Relaxed structures: Fm-3m ThP(100) on Fm-3m MgSe(100)

8 cells of ThP(100) on 9 of MgSe(100), with [010] along [011]; the film is strained by −1.2% and −1.2% in the plane and +0.5% along its normal. The learned potential PET-MAD placed the film on the substrate, for up to three pairs of terminations. DFT then relaxed up to 6 Å on each side of the interface, with the rest of the substrate held and the rest of the film rigid, and the same atoms of each slab alone.

The interface (63 Mg, 32 P, 63 Se and 32 Th atoms), relaxed in r2SCAN+rVV10:
190
Lattice="11.5633 0 0 0 11.5633 0 0 0 43.2" pbc="T T F"
Se 1.933 1.92 7.337
Se 5.788 1.92 7.337
Se 9.642 1.92 7.337
Se 1.933 5.774 7.337
Se 5.788 5.774 7.337
Se 9.642 5.774 7.337
Se 1.933 9.629 7.337
Se 5.788 9.629 7.337
Se 9.642 9.629 7.337
Mg 0.005 3.851 7.55
Mg 3.86 3.851 7.55
Mg 7.714 3.851 7.55
Mg 0.005 7.705 7.55
Mg 3.86 7.705 7.55
Mg 7.714 7.705 7.55
Mg 0.005 11.559 7.55
Mg 3.86 11.559 7.55
Mg 7.714 11.559 7.55
Mg 1.928 1.928 10.074
Mg 5.783 1.928 10.074
Mg 9.637 1.928 10.074
Mg 1.928 5.783 10.074
Mg 5.783 5.783 10.074
Mg 9.637 5.783 10.074
Mg 1.928 9.637 10.074
Mg 5.783 9.637 10.074
Mg 9.637 9.637 10.074
Se 3.853 3.852 10.18
Se 7.707 3.852 10.18
Se 11.562 3.852 10.18
Se 3.853 7.706 10.18
Se 7.707 7.706 10.18
Se 11.562 7.706 10.18
Se 3.853 11.561 10.18
Se 7.707 11.561 10.18
Se 11.562 11.561 10.18
Mg 0 0 12.868
Mg 3.854 0 12.868
Mg 7.709 0 12.868
Se 1.927 1.927 12.868
Se 5.782 1.927 12.868
Se 9.636 1.927 12.868
Mg 0 3.854 12.868
Mg 3.854 3.854 12.868
Mg 7.709 3.854 12.868
Se 1.927 5.782 12.868
Se 5.782 5.782 12.868
Se 9.636 5.782 12.868
Mg 0 7.709 12.868
Mg 3.854 7.709 12.868
Mg 7.709 7.709 12.868
Se 1.927 9.636 12.868
Se 5.782 9.636 12.868
Se 9.636 9.636 12.868
Se 0 0 15.594
Se 3.854 0 15.594
Se 7.709 0 15.594
Mg 1.927 1.927 15.594
Mg 5.782 1.927 15.594
Mg 9.636 1.927 15.594
Se 0 3.854 15.594
Se 3.854 3.854 15.594
Se 7.709 3.854 15.594
Mg 1.927 5.782 15.594
Mg 5.782 5.782 15.594
Mg 9.636 5.782 15.594
Se 0 7.709 15.594
Se 3.854 7.709 15.594
Se 7.709 7.709 15.594
Mg 1.927 9.636 15.594
Mg 5.782 9.636 15.594
Mg 9.636 9.636 15.594
Mg 0 0 18.319
Mg 3.854 0 18.319
Mg 7.709 0 18.319
Se 1.927 1.927 18.319
Se 5.782 1.927 18.319
Se 9.636 1.927 18.319
Mg 0 3.854 18.319
Mg 3.854 3.854 18.319
Mg 7.709 3.854 18.319
Se 1.927 5.782 18.319
Se 5.782 5.782 18.319
Se 9.636 5.782 18.319
Mg 0 7.709 18.319
Mg 3.854 7.709 18.319
Mg 7.709 7.709 18.319
Se 1.927 9.636 18.319
Se 5.782 9.636 18.319
Se 9.636 9.636 18.319
Se 0.024 0.025 21.032
Se 7.684 0.026 21.032
Mg 9.636 1.887 21.044
Se 3.854 3.857 21.028
Mg 9.636 5.825 21.046
Se 0.024 7.687 21.032
Se 7.685 7.685 21.032
Mg 1.885 9.638 21.044
Mg 5.825 9.637 21.046
Mg 1.962 1.963 21.097
Mg 5.746 1.963 21.098
Se 7.746 3.856 21.053
Se 11.525 3.855 21.053
Mg 1.96 5.749 21.098
Mg 5.747 5.749 21.097
Se 3.854 7.748 21.053
Mg 9.635 9.637 21.071
Se 3.855 11.525 21.053
Mg 0.028 0.032 23.706
Mg 7.678 0.033 23.707
Mg 7.772 3.857 23.652
Mg 11.498 3.856 23.652
Mg 0.029 7.683 23.708
Mg 7.678 7.68 23.709
Mg 3.852 7.776 23.652
Se 9.634 9.638 23.697
Mg 3.853 11.501 23.653
Se 1.954 1.956 23.835
Se 5.752 1.956 23.838
Se 1.951 5.756 23.837
Se 5.753 5.757 23.838
Se 9.635 1.86 23.894
Se 9.636 5.854 23.894
Se 1.856 9.64 23.894
Se 5.851 9.638 23.894
Mg 3.853 3.858 24.039
P 3.86 3.865 26.873
P 0.946 0.949 26.998
P 6.778 0.949 26.997
Th 9.643 0.997 27.003
P 9.643 3.865 27.014
Th 9.643 6.734 27.003
P 0.945 6.782 26.996
P 6.777 6.781 26.995
Th 0.993 9.646 27.003
P 3.861 9.647 27.014
Th 6.73 9.646 27.004
Th 3.862 1.008 27.107
Th 1.003 3.866 27.107
Th 6.718 3.866 27.109
Th 3.861 6.722 27.11
P 9.643 9.647 27.104
P 3.861 0.967 29.938
P 9.643 0.977 29.904
P 0.963 3.865 29.938
Th 3.861 3.866 29.937
P 6.76 3.865 29.939
P 3.861 6.764 29.939
P 9.643 6.754 29.903
P 0.973 9.647 29.904
P 6.75 9.647 29.904
Th 0.973 0.978 29.972
Th 6.749 0.978 29.972
Th 9.643 3.865 29.951
Th 0.973 6.753 29.972
Th 6.749 6.753 29.972
Th 3.861 9.647 29.951
Th 9.643 9.647 29.997
P 0.969 0.973 32.879
Th 3.862 0.974 32.869
P 6.75 0.973 32.879
Th 9.643 0.974 32.869
Th 0.971 3.865 32.869
P 3.86 3.864 32.879
Th 6.753 3.865 32.869
P 9.641 3.864 32.879
P 0.969 6.755 32.879
Th 3.862 6.756 32.869
P 6.75 6.755 32.879
Th 9.643 6.756 32.869
Th 0.971 9.647 32.869
P 3.86 9.645 32.879
Th 6.753 9.647 32.869
P 9.641 9.645 32.879
Th 0.969 0.967 35.673
Th 6.751 0.967 35.673
Th 3.86 3.858 35.673
Th 9.641 3.858 35.673
Th 0.969 6.749 35.673
Th 6.751 6.749 35.673
Th 3.86 9.639 35.673
Th 9.641 9.639 35.673
P 3.861 0.969 35.877
P 9.642 0.969 35.877
P 0.97 3.859 35.877
P 6.752 3.859 35.877
P 3.861 6.75 35.877
P 9.642 6.75 35.877
P 0.97 9.641 35.877
P 6.752 9.641 35.877

The strained slab of Fm-3m ThP(100) alone (32 P and 32 Th atoms), relaxed in r2SCAN+rVV10:
64
Lattice="11.5633 0 0 0 11.5633 0 0 0 22.4" pbc="T T F"
P 0.973 0.973 6.709
P 6.755 0.973 6.709
P 3.864 3.864 6.709
P 9.645 3.864 6.709
P 0.973 6.755 6.71
P 6.755 6.755 6.709
P 3.864 9.645 6.709
P 9.645 9.645 6.709
Th 3.863 0.973 6.933
Th 9.645 0.973 6.933
Th 0.973 3.864 6.933
Th 6.754 3.864 6.933
Th 3.863 6.755 6.933
Th 9.645 6.755 6.933
Th 0.973 9.646 6.933
Th 6.754 9.646 6.933
Th 0.972 0.976 9.743
P 3.863 0.976 9.738
Th 6.754 0.976 9.743
P 9.645 0.976 9.738
P 0.972 3.867 9.737
Th 3.863 3.866 9.743
P 6.754 3.866 9.737
Th 9.645 3.866 9.743
Th 0.972 6.757 9.743
P 3.863 6.757 9.737
Th 6.754 6.757 9.743
P 9.645 6.757 9.738
P 0.972 9.648 9.738
Th 3.863 9.648 9.743
P 6.754 9.648 9.738
Th 9.645 9.648 9.743
P 0.971 0.977 12.662
Th 3.864 0.978 12.652
P 6.753 0.977 12.662
Th 9.646 0.978 12.652
Th 0.973 3.869 12.652
P 3.862 3.868 12.662
Th 6.755 3.869 12.652
P 9.644 3.868 12.662
P 0.971 6.759 12.662
Th 3.864 6.76 12.652
P 6.753 6.759 12.662
Th 9.646 6.76 12.652
P 3.862 9.65 12.662
P 9.644 9.65 12.662
Th 0.973 9.651 12.652
Th 6.755 9.651 12.652
Th 0.971 0.971 15.456
Th 6.753 0.971 15.456
Th 3.862 3.862 15.456
Th 9.644 3.862 15.456
Th 0.971 6.753 15.456
Th 6.753 6.753 15.456
Th 3.862 9.644 15.456
Th 9.644 9.644 15.456
P 3.863 0.973 15.66
P 9.645 0.973 15.66
P 0.972 3.864 15.66
P 6.754 3.864 15.66
P 3.863 6.754 15.66
P 9.645 6.754 15.66
P 0.972 9.645 15.66
P 6.754 9.645 15.66
